Relaxed point defects in PbSr3Ga8S16 (Fddd)

Each is one defect in a periodic cell, named by the atoms that it adds and removes. Nearby atoms may have rearranged, and its site needn't be the most stable one. Unless it was free, the lattice is the bulk crystal's, which may come from another functional.

Ga in place of one S atom (Ga17Pb2S31Sr6, charge -1), loosely relaxed in r2SCAN:
56
Lattice="0 -10.2917 -6.1257 0 10.2917 -6.1257 10.5009 0 -6.1257" pbc="T T T"
Ga 10.291 -0.082 -16.844
S 10.42 -1.943 -15.427
S 7.026 0.025 -15.387
Ga 10.492 -6.259 -14.264
Ga 5.331 1.13 -14.281
Sr 7.916 -2.537 -13.781
S 10.493 6.75 -12.418
S 6.947 -5.148 -12.278
S 1.66 -0.059 -12.268
S 6.969 5.162 -12.274
S 5.276 -1.949 -12.219
S 10.442 -6.754 -12.062
S 10.431 -3.241 -12.143
S 8.789 -0.016 -12.126
S 5.43 1.576 -12.099
Ga 5.242 -4.027 -11.231
Ga 10.492 -1.16 -11.158
Pb 2.566 2.562 -11.047
Sr 7.761 -7.756 -10.859
Ga 5.26 5.442 -10.753
Ga 5.275 -0.261 -10.739
Sr 7.934 2.589 -10.693
Ga 10.496 -4.919 -10.646
Ga 10.474 6.264 -10.218
S 5.221 3.573 -9.419
S 3.518 -0.028 -9.257
Ga 0.706 1.653 -9.279
S 5.297 7.13 -9.263
S 1.708 -5.135 -9.152
S 6.933 0.01 -9.173
S 8.761 5.134 -9.167
S 1.731 5.237 -9.177
S 5.245 -7.069 -9.118
S 8.835 -5.389 -9.126
S 5.221 -3.521 -9.048
S 10.491 -1.654 -8.973
Ga 5.249 -5.344 -7.653
Sr 2.517 -2.515 -7.676
Ga 5.192 0.276 -7.71
Pb 7.862 -2.511 -7.636
Ga 0.071 4.867 -7.602
Sr 2.64 7.752 -7.648
Ga 5.202 4.072 -7.234
Ga 0.045 1.143 -7.049
S 5.223 -1.563 -6.33
S 8.667 -0.027 -6.286
S 5.162 1.984 -6.245
S 3.558 -4.962 -6.147
S 3.507 5.169 -6.142
S 0.038 3.273 -6.011
S 1.758 -0.061 -5.949
Sr 2.624 2.576 -4.555
Ga 5.265 -1.091 -4.127
S 3.589 0.023 -3.015
S 0.026 1.941 -2.974
Ga -0.001 0.223 -1.527

Ga in place of one S atom (Ga17Pb2S31Sr6, charge -3), loosely relaxed in r2SCAN:
56
Lattice="0 -10.2917 -6.1257 0 10.2917 -6.1257 10.5009 0 -6.1257" pbc="T T T"
Ga 10.338 -0.048 -16.844
S 10.413 -1.876 -15.398
S 6.985 0.003 -15.398
Ga 10.381 3.918 -14.4
Ga 10.488 -6.204 -14.277
Ga 5.321 1.123 -14.263
Sr 7.896 -2.515 -13.79
S 6.957 -5.132 -12.288
S 6.938 5.111 -12.271
S 10.473 -3.182 -12.228
S 5.267 -1.948 -12.21
S 1.663 -0.066 -12.241
S 10.423 -6.703 -12.086
S 8.773 -0.07 -12.065
S 5.442 1.59 -12.095
Ga 5.252 -4.029 -11.22
Ga 5.208 5.413 -10.761
Sr 7.846 -7.688 -10.74
Ga 10.483 -4.826 -10.725
Ga 5.364 -0.241 -10.725
Sr 7.982 2.583 -10.728
Pb 2.429 2.444 -10.623
Ga 10.459 6.355 -10.255
S 5.242 3.563 -9.395
S 8.701 -5.011 -9.274
Ga 0.174 1.756 -9.257
S 1.678 5.2 -9.259
S 5.245 7.106 -9.261
S 1.696 -5.083 -9.173
S 3.621 -0.036 -9.244
S 7.02 0.031 -9.169
S 8.754 5.176 -9.191
S 5.232 -7.075 -9.12
S 5.216 -3.516 -9.047
Ga 5.218 -5.337 -7.665
Sr 2.56 -2.483 -7.685
Ga 5.304 0.236 -7.687
Sr 2.552 7.664 -7.594
Pb 8.218 -2.744 -7.496
Ga 5.24 4.046 -7.214
Ga 0.081 1.052 -7.037
S 5.227 -1.588 -6.302
S 8.688 0.035 -6.267
S 0.027 6.646 -6.298
S 3.531 -4.998 -6.167
S 5.215 1.963 -6.221
S 0.038 3.262 -6.06
S 3.531 5.14 -6.137
S 1.807 -0.103 -5.875
Ga 0.005 -1.162 -5.01
Sr 2.597 2.584 -4.591
Ga 5.207 -1.098 -4.116
S 3.56 0.022 -2.965
S 0.052 1.971 -2.968
S 0.04 -1.622 -2.822
Ga 0.002 0.268 -1.494

Ga in place of one S atom (Ga17Pb2S31Sr6, charge +2, atomic moments summing to 0.6 μB), loosely relaxed in r2SCAN:
56
Lattice="0 -10.2917 -6.1257 0 10.2917 -6.1257 10.5009 0 -6.1257" pbc="T T T"
S 10.482 -1.819 -15.42
S 7.02 0.091 -15.307
Ga 5.262 1.159 -14.265
Ga 10.471 -6.282 -14.162
Ga 10.47 4.885 -13.851
Sr 7.835 -2.498 -13.721
S 1.652 -0.124 -12.313
S 7.009 5.203 -12.279
S 6.921 -5.102 -12.228
S 10.439 -3.198 -12.207
S 5.212 -1.916 -12.188
S 8.775 0.024 -12.164
S 5.243 1.648 -12.062
S 10.458 -6.798 -11.971
Ga 10.382 9.024 -11.468
Ga 5.193 -3.996 -11.201
Ga 10.473 -1.143 -11.169
Pb 2.805 2.916 -10.867
Sr 7.723 -7.688 -10.791
Ga 10.431 -4.871 -10.717
Ga 5.174 -0.22 -10.747
Sr 7.916 2.624 -10.738
Ga 5.369 5.493 -10.713
Ga 1.046 0.745 -9.454
S 5.263 3.618 -9.373
S 8.747 -5.161 -9.171
S 3.447 -0.031 -9.172
S 6.833 0.046 -9.187
S 1.675 5.203 -9.216
S 5.333 7.166 -9.241
S 5.212 -7.05 -9.108
S 10.49 1.997 -9.135
S 8.782 5.18 -9.092
S 1.737 -5.161 -9.013
S 5.16 -3.521 -8.996
S 10.465 -1.639 -8.987
Pb 7.673 -2.478 -7.82
Ga 10.466 0.278 -7.74
Sr 2.71 7.731 -7.747
Ga 5.286 -5.372 -7.634
Ga 5.18 0.294 -7.624
Sr 2.586 -2.562 -7.539
Ga 5.193 4.102 -7.166
Ga 0.047 1.075 -7.101
S 5.232 -1.554 -6.285
S 8.708 -0.075 -6.255
S 5.163 2.006 -6.199
S 0.023 3.242 -6.223
S 3.596 -5.047 -6.058
S 3.473 5.192 -6.128
S 0.046 6.76 -6.141
S 1.752 -0.034 -5.96
Sr 2.615 2.611 -4.563
Ga 5.298 -1.039 -4.089
Ga 0.049 6.195 -3.938
S 3.564 0.042 -3.045

Ga in place of one S atom (Ga17Pb2S31Sr6, charge +4, atomic moments summing to 0.7 μB), relaxed in r2SCAN:
56
Lattice="0 -10.2917 -6.1257 0 10.2917 -6.1257 10.5009 0 -6.1257" pbc="T T T"
Ga 9.292 -0.241 -16.414
S 10.466 -1.919 -15.513
S 7.115 -0.079 -15.433
S 10.364 1.573 -15.409
Ga 10.471 -6.223 -14.282
Ga 5.323 1.171 -14.336
Sr 7.899 -2.654 -13.764
Ga 10.264 1.319 -13.094
S 6.979 -5.137 -12.357
S 7.071 5.134 -12.351
S 5.34 -1.959 -12.276
S 8.708 -0.002 -12.169
S 5.419 1.63 -12.155
Ga 5.283 -4.039 -11.272
Ga 10.471 -1.193 -11.299
Sr 7.77 -7.539 -10.902
Ga 5.564 -0.247 -10.888
Pb 2.847 2.868 -10.786
Ga 5.413 5.426 -10.786
Sr 7.953 2.704 -10.724
S 5.3 3.554 -9.444
S 3.849 -0.086 -9.327
S 1.761 5.156 -9.309
S 5.36 7.075 -9.298
S 5.297 -7.103 -9.224
S 1.719 -5.16 -9.225
S 8.829 -5.152 -9.233
S 8.79 5.217 -9.247
S 5.311 -3.586 -9.063
S 7.161 0.075 -9.148
Ga 1.525 -0.096 -8.796
Ga 9.581 0.262 -8.243
Ga 0.063 4.959 -7.752
Sr 2.763 7.655 -7.798
Ga 5.369 -5.454 -7.727
Pb 7.87 -2.802 -7.72
Sr 2.753 -2.819 -7.598
Ga 5.419 0.24 -7.632
Ga 5.232 4.043 -7.239
S 5.289 -1.643 -6.367
S 0.092 6.821 -6.388
S 1.65 0.051 -6.313
S 0.051 -3.224 -6.162
S 8.563 0.103 -6.233
S 5.196 1.962 -6.249
S 0.049 3.368 -6.156
S 3.544 5.165 -6.184
S 3.672 -5.218 -6.142
S 0.023 -6.777 -5.986
Ga 0.005 -4.907 -4.67
Sr 2.684 2.603 -4.628
Ga 0.032 6.124 -4.266
Ga 5.326 -1.183 -4.187
S 3.68 -0.016 -3.097
S 0.036 2 -3.075
S 0.047 -1.577 -2.959

Ga in place of one S atom (Ga17Pb2S31Sr6, charge -2, atomic moments summing to 0.4 μB), relaxed in r2SCAN:
56
Lattice="0 -10.2917 -6.1257 0 10.2917 -6.1257 10.5009 0 -6.1257" pbc="T T T"
Ga 10.449 -0.101 -16.875
S 10.447 -1.891 -15.413
S 6.989 0.033 -15.368
Ga 10.485 -6.21 -14.298
Ga 5.295 1.132 -14.253
Sr 7.89 -2.508 -13.798
S 6.945 -5.121 -12.289
S 1.72 -0.008 -12.284
S 6.947 5.116 -12.27
S 10.451 -3.186 -12.222
S 5.256 -1.935 -12.189
S 10.434 -6.719 -12.104
S 5.342 1.607 -12.072
S 8.744 -0.065 -12.046
Ga 5.236 -4.021 -11.21
Ga 10.488 -1.168 -11.128
Sr 7.799 -7.686 -10.812
Ga 5.23 5.429 -10.755
Ga 10.481 -4.848 -10.744
Ga 5.306 -0.235 -10.697
Pb 2.476 2.56 -10.714
Sr 7.942 2.588 -10.714
Ga 10.476 6.334 -10.275
S 5.226 3.573 -9.394
S 1.735 5.218 -9.307
S 5.256 7.12 -9.261
S 1.702 -5.097 -9.174
S 8.763 -5.121 -9.235
S 3.559 -0.004 -9.214
S 6.976 0.036 -9.159
Ga 0.102 1.73 -9.241
S 8.758 5.184 -9.199
S 5.237 -7.077 -9.122
S 5.226 -3.521 -9.031
Ga 0.028 3.969 -8.242
Ga 5.231 -5.352 -7.666
Sr 2.556 -2.506 -7.672
Ga 5.267 0.239 -7.674
Sr 2.583 7.682 -7.595
Pb 8.226 -2.76 -7.5
Ga 5.22 4.056 -7.206
Ga 0.042 1.031 -6.997
S 5.233 -1.59 -6.297
S 0.05 6.637 -6.319
S 3.534 -5.06 -6.151
S 8.743 0.007 -6.218
S 5.191 1.97 -6.218
S 0.038 3.25 -6.07
S 3.516 5.146 -6.131
S 1.78 -0.099 -5.888
Sr 2.598 2.583 -4.568
Ga 5.224 -1.084 -4.117
S 3.559 0.02 -2.982
S 0.022 1.964 -2.987
S 0.044 -1.63 -2.819
Ga 0.007 0.269 -1.509

Ga in place of one Sr atom (Ga17Pb2S32Sr5, charge +1), loosely relaxed in r2SCAN:
56
Lattice="0 -10.2917 -6.1257 0 10.2917 -6.1257 10.5009 0 -6.1257" pbc="T T T"
S 7.093 0.011 -15.35
Ga 10.203 -6.191 -14.351
Ga 5.508 1.169 -14.178
Sr 7.858 -2.591 -13.842
S 1.642 0.155 -12.388
S 6.943 -5.097 -12.253
S 6.999 5.16 -12.272
S 10.387 -6.741 -12.165
S 10.484 -3.196 -12.247
S 5.24 -1.911 -12.213
S 8.905 -0.01 -12.244
S 5.835 1.633 -11.886
Ga 5.229 -4.001 -11.21
Ga 10.431 -4.894 -10.769
Ga 0.025 -0.213 -10.798
Sr 7.84 -7.695 -10.749
Ga 5.197 -0.279 -10.709
Ga 5.319 5.426 -10.728
Ga 7.985 1.268 -10.577
Pb 2.613 2.807 -10.647
Ga 10.453 6.282 -10.269
S 0.021 1.631 -9.394
S 5.241 3.582 -9.369
S 0.068 -1.91 -9.317
S 9.918 1.931 -9.262
S 1.699 5.184 -9.298
S 8.639 5.287 -9.314
S 5.245 7.15 -9.271
S 1.571 -5.252 -9.17
S 8.791 -5.164 -9.176
S 6.941 -0.183 -9.154
S 3.529 0.071 -9.226
S 5.299 -7.083 -9.059
S 5.215 -3.525 -9.015
Sr 2.593 -2.62 -7.706
Ga 10.333 0.241 -7.695
Ga 0.044 4.861 -7.704
Sr 2.657 7.792 -7.67
Ga 5.285 -5.361 -7.625
Ga 5.149 0.317 -7.62
Pb 7.899 -2.792 -7.501
Ga 0.163 1.222 -7.193
Ga 5.21 4.117 -7.204
S 0.05 6.737 -6.354
S 5.211 -1.532 -6.291
S 5.235 2.024 -6.202
S 0.115 3.222 -6.191
S 3.57 -5.115 -6.103
S 8.727 -0.054 -6.111
S 1.812 0.011 -6.146
S 3.495 5.197 -6.12
Ga 0.158 -1.17 -5.101
Sr 2.679 2.618 -4.561
Ga 5.286 -1.041 -4.079
S 0.033 -1.598 -2.926
S 3.674 0.113 -2.89

Ga in place of one Pb atom (Ga17PbS32Sr6, charge +1), relaxed in r2SCAN:
56
Lattice="0 -10.2917 -6.1257 0 10.2917 -6.1257 10.5009 0 -6.1257" pbc="T T T"
Ga 10.379 -0.319 -16.852
S 10.184 1.516 -15.43
S 7.006 -0.033 -15.328
Ga 5.297 1.081 -14.219
Sr 7.907 -2.582 -13.789
Ga 10.497 4.78 -13.839
S 7.005 -5.132 -12.259
S 6.958 5.139 -12.303
S 10.182 -6.672 -12.152
S 5.297 -1.926 -12.18
S 8.836 -0.032 -12.159
S 5.277 1.616 -12.069
S 1.664 0.58 -11.987
Ga 5.276 -4.022 -11.243
Ga 5.222 5.318 -10.765
Sr 7.63 -7.729 -10.731
Ga 10.367 -4.839 -10.725
Ga 5.21 -0.199 -10.704
Ga 1.199 2.566 -10.733
Sr 7.846 2.562 -10.729
S 1.654 4.556 -9.469
S 5.28 3.508 -9.393
S 0.064 -2.019 -9.333
S 8.837 5.161 -9.295
S 5.319 7.044 -9.289
S 1.787 -5.169 -9.198
S 8.767 -5.138 -9.156
S 3.508 -0.01 -9.194
S 6.955 -0.023 -9.173
S 5.215 -7.131 -9.103
S 5.256 -3.584 -9.034
Ga 0.031 -6.261 -8.285
Sr 2.681 -2.584 -7.667
Pb 7.709 -2.58 -7.669
Ga 5.209 0.257 -7.709
Sr 2.862 7.69 -7.687
Ga 5.206 -5.429 -7.634
Ga 5.299 4.041 -7.243
Ga 0.027 1.102 -7.047
S 0.194 6.678 -6.426
S 5.261 -1.585 -6.305
S 8.775 -0.031 -6.169
S 5.219 1.959 -6.238
S 0.038 3.186 -6.16
S 3.57 5.142 -6.19
S 3.512 -5.16 -6.139
S 1.785 0.007 -6.141
S 0.062 -3.142 -5.994
Ga 0.101 -1.064 -4.979
Sr 2.72 2.56 -4.606
Ga 0.099 6.197 -4.226
Ga 5.283 -1.148 -4.095
S 3.574 -0.028 -3.023
S 0.041 1.943 -3.041
S 0.195 -1.546 -2.779
Ga 0.002 0.351 -1.486

Ga in place of one Pb atom (Ga17PbS32Sr6, charge +2, atomic moments summing to 0.7 μB), relaxed in r2SCAN:
56
Lattice="0 -10.2917 -6.1257 0 10.2917 -6.1257 10.5009 0 -6.1257" pbc="T T T"
Ga 10.378 -0.322 -16.849
S 10.165 1.511 -15.428
S 6.988 -0.037 -15.329
Ga 5.284 1.086 -14.239
Sr 7.93 -2.582 -13.791
Ga 10.499 4.779 -13.845
S 6.99 -5.13 -12.261
S 6.957 5.145 -12.303
S 10.164 -6.669 -12.155
S 5.29 -1.926 -12.19
S 8.836 -0.034 -12.16
S 5.358 1.586 -12.063
S 1.661 0.592 -11.978
Ga 5.257 -4.03 -11.245
Ga 5.223 5.356 -10.777
Sr 7.63 -7.729 -10.731
Ga 10.368 -4.836 -10.731
Ga 5.214 -0.238 -10.689
Ga 1.163 2.57 -10.729
Sr 7.927 2.568 -10.727
S 1.655 4.55 -9.479
S 5.349 3.531 -9.404
S 0.071 -2.019 -9.334
S 8.837 5.167 -9.296
S 5.299 7.044 -9.275
S 1.788 -5.169 -9.198
S 8.766 -5.124 -9.158
S 3.522 0.003 -9.187
S 6.953 -0.019 -9.169
S 5.207 -7.124 -9.108
S 5.248 -3.569 -9.036
Ga 0.03 -6.259 -8.284
Ga 5.214 -5.421 -7.654
Sr 2.657 -2.587 -7.666
Pb 7.754 -2.583 -7.666
Ga 5.216 0.25 -7.684
Sr 2.825 7.698 -7.677
Ga 5.29 4.038 -7.231
Ga 0.028 1.1 -7.049
S 0.176 6.678 -6.429
S 5.25 -1.602 -6.301
S 8.773 -0.043 -6.169
S 5.209 1.955 -6.232
S 0.049 3.187 -6.167
S 3.558 5.139 -6.198
S 3.523 -5.186 -6.144
S 1.787 0.006 -6.141
S 0.07 -3.142 -5.996
Ga 0.101 -1.067 -4.982
Sr 2.698 2.562 -4.606
Ga 0.101 6.199 -4.225
Ga 5.26 -1.145 -4.093
S 3.557 -0.023 -3.015
S 0.051 1.942 -3.034
S 0.177 -1.548 -2.779
Ga 0.003 0.348 -1.483

Pb in place of one S atom (Ga16Pb3S31Sr6, charge -2), loosely relaxed in r2SCAN:
56
Lattice="0 -10.2917 -6.1257 0 10.2917 -6.1257 10.5009 0 -6.1257" pbc="T T T"
S 10.352 1.596 -15.452
S 10.351 -1.966 -15.276
S 6.984 -0.018 -15.329
Ga 10.466 -6.279 -14.295
Ga 5.274 1.101 -14.267
Sr 7.872 -2.606 -13.771
Ga 10.422 4.93 -13.793
Ga 10.441 1.15 -13.286
S 6.964 5.143 -12.287
S 6.98 -5.179 -12.206
S 10.457 -3.218 -12.199
S 5.409 -1.981 -12.172
Pb 2.245 -0.07 -12.222
S 8.739 0.006 -12.24
S 10.433 -6.721 -12.077
S 5.422 1.597 -12.082
Ga 5.258 -4.042 -11.195
Ga 10.443 -1.129 -11.23
Ga 0.072 -0.309 -10.774
Sr 7.842 -7.776 -10.731
Ga 10.408 -4.878 -10.687
Ga 5.291 -0.252 -10.719
Pb 2.454 2.446 -10.716
Sr 7.937 2.608 -10.732
Ga 5.27 5.35 -10.75
Ga 10.458 6.311 -10.191
S 5.354 3.541 -9.349
S 5.304 7.081 -9.297
S 1.693 -5.133 -9.178
S 8.702 -5.141 -9.168
S 3.585 -0.016 -9.182
S 6.982 0.031 -9.166
S 10.426 1.99 -9.203
S 1.612 5.19 -9.19
S 8.742 5.153 -9.199
S 5.214 -7.102 -9.118
S 10.467 -1.581 -9.058
S 5.194 -3.546 -9.015
Sr 2.675 7.59 -7.834
Sr 2.544 -2.567 -7.687
Ga 5.269 0.26 -7.657
Ga 5.236 -5.385 -7.646
Pb 8 -2.356 -7.635
Ga 5.275 4.023 -7.172
S 5.222 -1.612 -6.327
S 0.014 6.765 -6.28
S 8.719 0.026 -6.177
S 5.202 1.951 -6.174
S 0.008 3.238 -6.185
S 3.545 5.141 -6.154
S 3.537 -5.156 -6.109
S 1.671 0.009 -6.148
Sr 2.578 2.576 -4.575
Ga 5.285 -1.112 -4.145
S 3.566 -0.007 -3.107
Ga 0.135 0.335 -1.466

Pb in place of one S atom (Ga16Pb3S31Sr6, charge -1, atomic moments summing to 0.5 μB), relaxed in r2SCAN:
56
Lattice="0 -10.2917 -6.1257 0 10.2917 -6.1257 10.5009 0 -6.1257" pbc="T T T"
S 10.38 1.641 -15.436
S 10.366 -1.952 -15.3
S 6.998 -0.014 -15.327
Ga 10.46 -6.277 -14.309
Ga 5.28 1.092 -14.274
Sr 7.873 -2.597 -13.766
Ga 10.436 4.924 -13.791
Ga 10.444 1.15 -13.268
S 6.965 5.127 -12.295
S 6.971 -5.178 -12.22
S 10.461 -3.217 -12.2
S 5.349 -1.986 -12.173
Pb 2.217 -0.03 -12.221
S 8.741 0.006 -12.232
S 10.447 -6.751 -12.093
S 5.361 1.586 -12.082
Ga 5.248 -4.053 -11.192
Ga 10.452 -1.126 -11.223
Ga 5.284 5.369 -10.762
Sr 7.832 -7.765 -10.733
Ga 10.401 -4.9 -10.722
Ga 0.029 -0.253 -10.737
Ga 5.292 -0.263 -10.71
Sr 7.912 2.599 -10.738
Pb 2.514 2.599 -10.548
Ga 10.468 6.311 -10.206
S 5.281 3.541 -9.36
S 5.334 7.081 -9.3
S 1.69 -5.133 -9.178
S 8.73 -5.134 -9.172
S 3.585 -0.003 -9.175
S 6.986 0.018 -9.167
S 10.419 1.985 -9.213
S 1.636 5.144 -9.224
S 8.743 5.159 -9.214
S 5.205 -7.112 -9.121
S 10.489 -1.603 -9.051
S 5.192 -3.561 -9.009
Sr 2.726 7.566 -7.873
Sr 2.545 -2.567 -7.682
Ga 5.277 0.252 -7.651
Ga 5.23 -5.406 -7.646
Pb 7.981 -2.38 -7.628
Ga 5.261 4.014 -7.164
S 5.236 -1.622 -6.331
S 0.061 6.781 -6.298
S 8.719 0.021 -6.17
S 5.203 1.943 -6.174
S 0.007 3.245 -6.177
S 3.532 5.134 -6.155
S 3.532 -5.16 -6.093
S 1.673 0.01 -6.145
Sr 2.58 2.572 -4.574
Ga 5.308 -1.112 -4.153
S 3.576 -0.029 -3.11
Ga 0.085 0.321 -1.504

Pb in place of one Ga atom (Ga15Pb3S32Sr6, charge -1), loosely relaxed in r2SCAN:
56
Lattice="0 -10.2917 -6.1257 0 10.2917 -6.1257 10.5009 0 -6.1257" pbc="T T T"
Ga 10.486 -0.158 -16.981
S 10.484 1.855 -15.971
S 10.475 -1.843 -15.446
S 7.047 0.028 -15.308
Ga 10.499 -6.164 -14.382
Ga 5.334 1.126 -14.214
Sr 7.86 -2.549 -13.703
S 1.743 0.002 -12.325
S 6.982 5.142 -12.273
S 10.465 -6.7 -12.235
S 6.939 -5.125 -12.241
S 10.468 -3.257 -12.198
S 5.187 -1.94 -12.149
S 5.323 1.601 -12.025
S 8.557 -0.297 -11.801
Ga 5.207 -4.029 -11.194
Ga 10.482 -1.237 -11.087
Sr 7.807 -7.69 -10.809
Pb 2.54 2.579 -10.83
Ga 10.477 -4.948 -10.737
Ga 5.237 -0.249 -10.655
Sr 7.96 2.542 -10.744
Ga 5.292 5.407 -10.73
S 5.294 3.557 -9.37
S 1.732 -5.065 -9.251
S 8.768 5.229 -9.273
S 8.785 -5.168 -9.188
S 3.482 0.025 -9.164
S 1.707 5.119 -9.238
S 5.299 7.104 -9.243
S 5.236 -7.094 -9.099
S 6.896 0.026 -9.091
S 5.22 -3.54 -9.003
Pb 7.92 -2.512 -7.678
Ga 0.007 4.864 -7.676
Sr 2.667 7.705 -7.688
Ga 5.263 -5.387 -7.639
Sr 2.595 -2.564 -7.574
Ga 5.182 0.267 -7.621
Pb 0.011 0.743 -7.38
Ga 5.227 4.053 -7.187
S 5.285 -1.585 -6.268
S 0.03 6.769 -6.339
S 8.753 0.003 -6.239
S 5.173 1.98 -6.172
S 0.031 3.213 -6.19
S 3.565 -5.116 -6.103
S 3.504 5.146 -6.146
S 1.93 -0.326 -5.676
Sr 2.593 2.524 -4.6
Ga 0 6.336 -4.154
Ga 5.288 -1.09 -4.073
S 3.62 0.02 -2.956
S 0.023 1.976 -3.04
S 0.02 -1.672 -2.773
Ga 0.012 0.279 -1.569
